Relaxed structures: I41/amd Sn(100) on P63/mmc Zr(0001)

2 cells of Sn(100) on 4 of Zr(0001), with [01-1] along [11-20]; the film is strained by +1.6% and −4.0% in the plane and +1.6% along its normal. The learned potential PET-MAD placed the film on the substrate, for up to three pairs of terminations. DFT then relaxed up to 6 Å on each side of the interface, with the rest of the substrate held and the rest of the film rigid, and the same atoms of each slab alone.

The interface (Sn16Zr20), relaxed in r2SCAN+rVV10:
36
Lattice="6.4726 0 0 -3.2363 5.6055 0 0 0 34.56" pbc="T T F"
Zr 1.607 0.934 6.535
Zr 4.843 0.934 6.535
Zr -0.012 3.737 6.535
Zr 3.225 3.737 6.535
Zr 0.001 1.866 8.962
Zr 3.237 1.866 8.962
Zr -1.617 4.669 8.962
Zr 1.619 4.669 8.962
Zr 1.618 0.934 11.57
Zr 4.854 0.934 11.57
Zr 0 3.737 11.57
Zr 3.236 3.737 11.57
Zr 0.008 1.865 14.139
Zr 3.243 1.863 14.14
Zr -1.61 4.667 14.138
Zr 1.625 4.666 14.139
Zr 1.627 0.928 16.681
Zr 4.863 0.931 16.681
Zr 0.01 3.732 16.68
Zr 3.246 3.733 16.681
Sn -0.007 0.019 19.124
Sn -1.623 2.818 19.123
Sn 1.643 2.777 19.124
Sn 0.019 5.577 19.125
Sn 3.163 0.17 22.017
Sn -1.52 2.66 22.015
Sn 1.532 2.959 22.017
Sn -3.135 5.447 22.016
Sn -0.07 0.138 25.003
Sn 1.712 2.659 25.004
Sn -1.689 2.941 25.003
Sn 0.094 5.462 25.004
Sn 3.194 0.098 27.974
Sn -1.546 2.706 27.97
Sn 1.575 2.901 27.974
Sn -3.165 5.508 27.97

The strained slab of I41/amd Sn(100) alone (Sn16), relaxed in r2SCAN+rVV10:
16
Lattice="6.4726 0 0 -3.2363 5.6055 0 0 0 22.4" pbc="T T F"
Sn 3.238 0.024 6.728
Sn -1.616 2.802 6.728
Sn 1.623 2.822 6.727
Sn 3.231 5.599 6.728
Sn 3.184 0.057 9.694
Sn -1.564 2.754 9.695
Sn 1.572 2.865 9.694
Sn -3.182 5.565 9.695
Sn -0.079 0.147 12.683
Sn 1.704 2.667 12.684
Sn -1.697 2.949 12.683
Sn 0.086 5.47 12.684
Sn -1.555 2.714 15.65
Sn -3.173 5.517 15.65
Sn 3.185 0.107 15.653
Sn 1.567 2.909 15.653
